Relaxed point defects in CaNb2O6 (Pnma)

Each is one defect in a periodic cell, named by the atoms that it adds and removes. Nearby atoms may have rearranged, and its site needn't be the most stable one. Unless it was free, the lattice is the bulk crystal's, which may come from another functional.

One interstitial H atom (Ca16HNb32O96, charge +1), loosely relaxed in r2SCAN:
145
Lattice="0 -7.4866 -10.7102 0 7.4866 -10.7102 11.1482 -7.4866 0" pbc="T T T"
O 10.865 -7.155 -20.187
O 5.28 -4.069 -19.987
O 3.936 -1.871 -19.058
Nb 7.158 -3.682 -18.912
Nb 3.982 -3.795 -18.583
O 7.191 -5.619 -18.45
O 8.81 -7.976 -18.085
O 5.864 -3.415 -17.505
O 0.294 -0.322 -17.31
O 9.797 -5.615 -17.008
O 3.237 -3.251 -16.738
O 3.237 -0.493 -16.738
O 1.629 1.873 -16.361
Ca 6.05 -5.615 -16.279
Nb 9.557 -7.424 -16.235
Nb 9.556 -3.807 -16.238
Nb 1.591 -3.681 -15.9
Nb 1.591 -0.061 -15.9
O 9.521 -9.358 -15.777
Ca 5.1 -1.872 -15.847
O 7.907 -6.997 -15.406
O 7.908 -4.233 -15.405
O 1.352 -1.872 -15.131
O 10.852 -11.553 -14.824
O 10.852 -7.164 -14.824
O 10.854 -4.063 -14.83
O 5.282 -7.162 -14.632
O 5.277 -4.07 -14.63
O 5.277 0.327 -14.631
O 6.93 -9.358 -14.322
O 6.926 -1.872 -14.325
O 2.339 3.257 -14.054
O 2.336 -4.233 -14.049
O 2.336 0.49 -14.05
O 3.947 -1.871 -13.676
Ca 10.675 -9.358 -13.617
Nb 7.167 -7.548 -13.556
Nb 7.167 -3.682 -13.557
Ca 10.674 -1.872 -13.616
Nb 7.167 -0.063 -13.558
Nb 3.988 -7.422 -13.225
Ca 0.467 -5.629 -13.209
Nb 3.988 -3.804 -13.22
Nb 3.988 0.062 -13.221
Ca 0.467 1.886 -13.209
O 7.209 -5.615 -13.092
O 8.82 -10.741 -12.72
O 8.821 -7.975 -12.721
O 8.82 -3.258 -12.727
O 8.82 -0.485 -12.728
O 4.223 -5.617 -12.445
O 4.224 1.874 -12.445
O 5.871 -7.808 -12.148
O 5.87 -3.42 -12.148
O 5.87 -0.322 -12.149
O 0.315 -3.375 -11.939
O 0.315 -0.369 -11.939
O 0.306 4.082 -11.95
O 9.83 -13.096 -11.646
O 9.83 -5.621 -11.646
O 3.236 -7.986 -11.368
O 3.235 -3.254 -11.362
O 3.235 -0.488 -11.362
O 3.236 4.244 -11.368
O 1.652 -5.638 -11.061
O 1.652 1.895 -11.061
Nb 9.552 -11.29 -10.882
Nb 9.552 -7.429 -10.882
Ca 6.047 -5.613 -10.931
Nb 9.561 -3.806 -10.883
Nb 9.561 0.06 -10.883
Ca 6.048 1.869 -10.932
Nb 1.597 -3.793 -10.583
Nb 1.597 0.05 -10.582
Ca 5.117 -9.358 -10.504
Nb 1.592 -7.586 -10.536
Ca 5.102 -1.871 -10.506
Nb 1.592 3.844 -10.536
O 9.53 -9.359 -10.403
O 9.531 -1.872 -10.413
O 7.915 -4.235 -10.053
O 7.916 0.491 -10.053
O 7.916 -11.723 -10.049
O 7.917 -6.994 -10.049
O 1.349 5.615 -9.734
O 1.495 -1.871 -9.602
O 10.885 -11.539 -9.484
O 10.885 -7.176 -9.484
O 10.865 -4.075 -9.477
O 5.28 -7.16 -9.276
O 5.28 -4.057 -9.28
O 5.28 0.314 -9.279
O 6.922 -9.358 -8.973
H 2.323 -1.872 -9.017
O 6.921 -1.871 -8.983
O 2.34 -6.984 -8.711
O 2.348 -4.25 -8.71
O 2.348 0.507 -8.71
O 2.34 3.24 -8.712
O 3.803 -1.871 -8.393
Ca 10.642 -9.358 -8.233
Nb 7.159 -7.548 -8.201
Nb 7.167 -3.679 -8.211
Ca 10.658 -1.871 -8.234
Nb 7.167 -0.064 -8.21
Nb 3.982 -7.434 -7.872
Nb 3.995 -3.831 -7.858
Nb 3.995 0.088 -7.858
Ca 0.47 -5.613 -7.81
Ca 0.47 1.87 -7.81
O 7.192 -5.61 -7.74
O 8.81 -10.744 -7.377
O 8.811 -7.972 -7.377
O 8.81 -3.254 -7.376
O 4.222 -5.62 -7.093
O 4.222 1.877 -7.094
O 5.864 -7.814 -6.795
O 5.853 -3.4 -6.809
O 5.853 -0.342 -6.808
O 0.296 -3.417 -6.603
O 0.296 -0.326 -6.603
O 0.294 4.065 -6.6
O 9.798 -5.615 -6.297
O 3.241 -3.249 -6.025
O 3.241 -0.495 -6.025
O 1.629 1.87 -5.651
Ca 6.05 -5.614 -5.569
Nb 9.556 -7.425 -5.527
Nb 9.557 -3.807 -5.526
Nb 1.592 -3.677 -5.194
Nb 1.592 -0.065 -5.195
O 9.519 -9.358 -5.071
Ca 5.103 -1.872 -5.132
O 7.909 -6.996 -4.695
O 7.907 -4.231 -4.696
O 1.352 -1.871 -4.42
O 10.855 -7.166 -4.119
O 5.283 -4.067 -3.921
O 2.339 0.487 -3.344
O 3.95 -1.872 -2.967
Nb 7.167 -3.683 -2.845
Nb 3.988 -3.807 -2.514
O 7.209 -5.614 -2.382
O 5.871 -3.421 -1.437
O 0.307 -0.339 -1.24

One interstitial H atom (Ca16HNb32O96, charge -1), loosely relaxed in r2SCAN:
145
Lattice="0 -7.4866 -10.7102 0 7.4866 -10.7102 11.1482 -7.4866 0" pbc="T T T"
O 10.823 -7.158 -20.175
O 5.289 -4.044 -19.997
O 3.964 -1.826 -19.031
Nb 7.165 -3.68 -18.912
Nb 3.985 -3.747 -18.593
O 7.204 -5.614 -18.449
O 8.812 -7.973 -18.076
O 5.871 -3.41 -17.503
O 0.27 -0.334 -17.297
O 9.785 -5.614 -16.991
O 3.217 -0.461 -16.771
O 3.245 -3.257 -16.718
O 1.586 1.872 -16.362
Ca 6.001 -5.614 -16.308
Nb 9.558 -7.426 -16.221
Nb 9.558 -3.803 -16.222
Nb 1.6 -3.677 -15.887
Ca 5.077 -1.842 -15.883
Nb 1.602 -0.063 -15.921
O 9.516 -9.36 -15.754
O 7.89 -6.994 -15.415
O 7.89 -4.234 -15.415
O 1.354 -1.867 -15.122
O 10.865 -11.554 -14.816
O 10.838 -7.161 -14.812
O 10.839 -4.066 -14.813
O 5.263 -7.158 -14.629
O 5.263 -4.07 -14.628
O 5.282 0.32 -14.628
O 6.907 -9.359 -14.342
O 6.906 -1.869 -14.343
O 2.343 0.491 -14.062
O 2.344 3.255 -14.062
O 2.337 -4.232 -14.034
O 3.939 -1.871 -13.682
Ca 10.683 -9.357 -13.602
Nb 7.157 -7.548 -13.574
Nb 7.158 -3.681 -13.573
Ca 10.683 -1.871 -13.603
Nb 7.16 -0.069 -13.555
Nb 3.987 -7.427 -13.205
Ca 0.485 -5.614 -13.156
Nb 3.987 -3.8 -13.204
Nb 3.983 0.062 -13.219
Ca 0.479 1.873 -13.19
O 7.196 -5.614 -13.1
O 8.813 -10.731 -12.737
O 8.803 -7.976 -12.741
O 8.803 -3.251 -12.74
O 8.813 -0.498 -12.738
O 4.229 -5.614 -12.438
O 4.228 1.872 -12.448
O 5.869 -7.816 -12.152
O 5.869 -3.412 -12.151
O 5.872 -0.33 -12.143
O 0.297 -0.321 -11.965
O 0.297 4.066 -11.966
O 0.295 -3.426 -11.94
O 9.795 -13.101 -11.664
O 9.803 -5.615 -11.677
O 3.242 -0.493 -11.374
O 3.243 4.238 -11.375
O 3.237 -7.965 -11.342
O 3.237 -3.263 -11.342
O 1.636 -5.614 -10.966
O 1.632 1.873 -11.027
Nb 9.552 -11.291 -10.888
Nb 9.566 -7.422 -10.893
Ca 6.07 -5.615 -10.938
Nb 9.565 -3.809 -10.893
Nb 9.553 0.06 -10.887
Ca 6.044 1.872 -10.921
Ca 5.112 -9.352 -10.471
Nb 1.583 -7.55 -10.509
Nb 1.582 -3.675 -10.509
Ca 5.112 -1.876 -10.471
Nb 1.593 -0.055 -10.548
Nb 1.592 3.803 -10.548
O 9.522 -9.355 -10.428
O 9.522 -1.874 -10.427
O 7.906 -11.724 -10.057
O 7.931 -6.991 -10.053
O 7.93 -4.239 -10.053
O 7.906 0.495 -10.058
O 1.317 -1.854 -9.791
O 1.316 5.599 -9.792
O 10.823 -11.557 -9.465
O 10.854 -7.148 -9.478
O 10.854 -4.081 -9.478
O 5.364 -7.203 -9.303
O 5.363 -4.026 -9.303
O 5.288 0.303 -9.286
O 6.963 -9.363 -8.974
O 6.962 -1.865 -8.975
H 3.846 -5.616 -8.899
O 2.331 0.473 -8.705
O 2.331 3.271 -8.706
O 2.207 -7.096 -8.618
O 2.208 -4.133 -8.617
O 3.964 -1.916 -8.321
Ca 10.671 -9.358 -8.25
Nb 7.174 -7.552 -8.196
Nb 7.173 -3.674 -8.197
Ca 10.671 -1.87 -8.25
Nb 7.165 -0.06 -8.201
Nb 3.993 -7.236 -7.921
Nb 3.993 -3.998 -7.921
Nb 3.985 0.001 -7.883
Ca 0.423 -5.614 -7.81
Ca 0.496 1.873 -7.818
O 7.235 -5.614 -7.743
O 8.812 -10.742 -7.366
O 8.832 -7.984 -7.363
O 8.832 -3.244 -7.363
O 4.22 1.873 -7.162
O 5.87 -7.778 -6.805
O 4.238 -5.615 -6.789
O 5.871 -3.451 -6.805
O 5.871 -0.332 -6.792
O 0.27 -3.407 -6.587
O 0.308 -0.327 -6.593
O 0.308 4.072 -6.593
O 9.814 -5.614 -6.291
O 3.218 -3.281 -6.062
O 3.245 -0.485 -6.007
O 1.634 1.872 -5.639
Nb 9.575 -7.429 -5.524
Ca 6.131 -5.614 -5.523
Nb 9.575 -3.801 -5.525
Nb 1.603 -3.676 -5.211
Ca 5.078 -1.9 -5.173
Nb 1.6 -0.062 -5.178
O 9.516 -9.354 -5.044
O 7.928 -7 -4.687
O 7.929 -4.227 -4.686
O 1.354 -1.874 -4.413
O 10.865 -7.16 -4.106
O 5.283 -4.062 -3.917
O 2.337 0.49 -3.324
O 3.939 -1.871 -2.973
Nb 7.16 -3.674 -2.844
Nb 3.983 -3.803 -2.509
O 7.193 -5.614 -2.392
O 5.872 -3.412 -1.433
O 0.294 -0.316 -1.229

One interstitial H atom (Ca16HNb32O96, atomic moments summing to 0.9 μB), loosely relaxed in r2SCAN:
145
Lattice="0 -7.4866 -10.7102 0 7.4866 -10.7102 11.1482 -7.4866 0" pbc="T T T"
O 10.871 -7.138 -20.18
O 5.279 -4.073 -19.978
O 3.922 -1.874 -19.055
Nb 7.156 -3.686 -18.91
Nb 3.985 -3.792 -18.57
O 7.192 -5.619 -18.438
O 8.815 -7.977 -18.089
O 5.865 -3.415 -17.497
O 0.296 -0.326 -17.307
O 9.801 -5.616 -17.007
O 3.235 -3.254 -16.721
O 3.235 -0.494 -16.722
O 1.628 1.871 -16.356
Ca 6.046 -5.621 -16.277
Nb 9.554 -7.427 -16.241
Nb 9.554 -3.808 -16.239
Nb 1.587 -3.684 -15.89
Nb 1.587 -0.062 -15.891
O 9.517 -9.36 -15.777
Ca 5.098 -1.873 -15.842
O 7.906 -7.001 -15.409
O 7.907 -4.237 -15.411
O 1.343 -1.873 -15.125
O 10.845 -11.556 -14.824
O 10.845 -7.164 -14.823
O 10.851 -4.068 -14.826
O 5.28 -7.164 -14.624
O 5.275 -4.073 -14.63
O 5.275 0.326 -14.629
O 6.924 -9.36 -14.329
O 6.926 -1.873 -14.331
O 2.328 -4.234 -14.041
O 2.328 0.487 -14.042
O 2.331 3.254 -14.046
O 3.944 -1.874 -13.684
Ca 10.66 -9.361 -13.616
Nb 7.158 -7.551 -13.558
Nb 7.161 -3.684 -13.56
Ca 10.669 -1.873 -13.6
Nb 7.161 -0.064 -13.561
Nb 3.978 -7.429 -13.208
Ca 0.453 -5.631 -13.197
Nb 3.984 -3.806 -13.214
Nb 3.983 0.059 -13.214
Ca 0.452 1.883 -13.197
O 7.205 -5.619 -13.094
O 8.81 -10.739 -12.717
O 8.81 -7.981 -12.72
O 8.814 -3.267 -12.731
O 8.813 -0.48 -12.731
O 4.23 -5.614 -12.45
O 4.229 1.867 -12.45
O 5.869 -7.815 -12.144
O 5.87 -3.418 -12.149
O 5.87 -0.328 -12.149
O 0.294 -3.363 -11.939
O 0.292 -0.385 -11.938
O 0.279 4.073 -11.941
O 9.817 -13.086 -11.636
O 9.816 -5.635 -11.632
O 3.25 -7.972 -11.361
O 3.245 -3.248 -11.363
O 3.246 -0.498 -11.362
O 3.251 4.226 -11.36
O 1.655 -5.618 -11.077
O 1.654 1.871 -11.078
Nb 9.552 -11.291 -10.877
Nb 9.553 -7.435 -10.881
Ca 6.052 -5.616 -10.929
Nb 9.572 -3.8 -10.884
Nb 9.571 0.051 -10.882
Ca 6.051 1.868 -10.929
Nb 1.594 -3.781 -10.593
Nb 1.594 0.034 -10.591
Ca 5.101 -9.36 -10.496
Nb 1.589 -7.564 -10.52
Ca 5.101 -1.873 -10.499
Nb 1.589 3.815 -10.522
O 9.515 -9.362 -10.383
O 9.524 -1.873 -10.391
O 7.907 -4.232 -10.054
O 7.907 0.486 -10.054
O 7.909 -11.724 -10.043
O 7.91 -7 -10.044
O 1.341 5.614 -9.803
O 1.488 -1.875 -9.58
O 10.885 -11.543 -9.481
O 10.885 -7.178 -9.482
O 10.87 -4.094 -9.471
O 5.279 -7.16 -9.268
O 5.28 -4.066 -9.279
O 5.28 0.319 -9.279
O 6.912 -9.361 -8.962
H 2.314 -1.874 -8.997
O 6.917 -1.873 -8.975
O 2.335 -6.998 -8.696
O 2.353 -4.254 -8.716
O 2.353 0.506 -8.715
O 2.334 3.252 -8.696
O 3.812 -1.874 -8.394
Ca 10.637 -9.359 -8.232
Nb 7.157 -7.547 -8.201
Nb 7.168 -3.685 -8.219
Ca 10.676 -1.874 -8.247
Nb 7.168 -0.063 -8.218
Nb 3.987 -7.439 -7.859
Nb 3.994 -3.833 -7.856
Nb 3.994 0.089 -7.854
Ca 0.479 -5.608 -7.808
Ca 0.478 1.861 -7.81
O 7.193 -5.614 -7.728
O 8.812 -10.745 -7.374
O 8.811 -7.975 -7.374
O 8.815 -3.256 -7.379
O 4.213 -5.616 -7.083
O 4.212 1.869 -7.082
O 5.865 -7.819 -6.787
O 5.854 -3.401 -6.81
O 5.855 -0.346 -6.808
O 0.295 -3.416 -6.599
O 0.295 -0.331 -6.6
O 0.296 4.065 -6.597
O 9.801 -5.617 -6.298
O 3.235 -3.248 -6.022
O 3.235 -0.5 -6.021
Ca 6.046 -5.612 -5.567
O 1.627 1.868 -5.646
Nb 9.554 -7.426 -5.528
Nb 9.555 -3.807 -5.532
Nb 1.59 -3.679 -5.186
Nb 1.59 -0.067 -5.187
O 9.517 -9.36 -5.067
Ca 5.1 -1.874 -5.133
O 7.907 -6.995 -4.7
O 7.907 -4.231 -4.698
O 1.344 -1.873 -4.411
O 10.851 -7.165 -4.117
O 5.28 -4.069 -3.913
O 2.331 0.486 -3.337
O 3.942 -1.874 -2.975
Nb 7.159 -3.684 -2.845
Nb 3.979 -3.803 -2.497
O 7.205 -5.614 -2.383
O 5.87 -3.418 -1.432
O 0.281 -0.331 -1.231
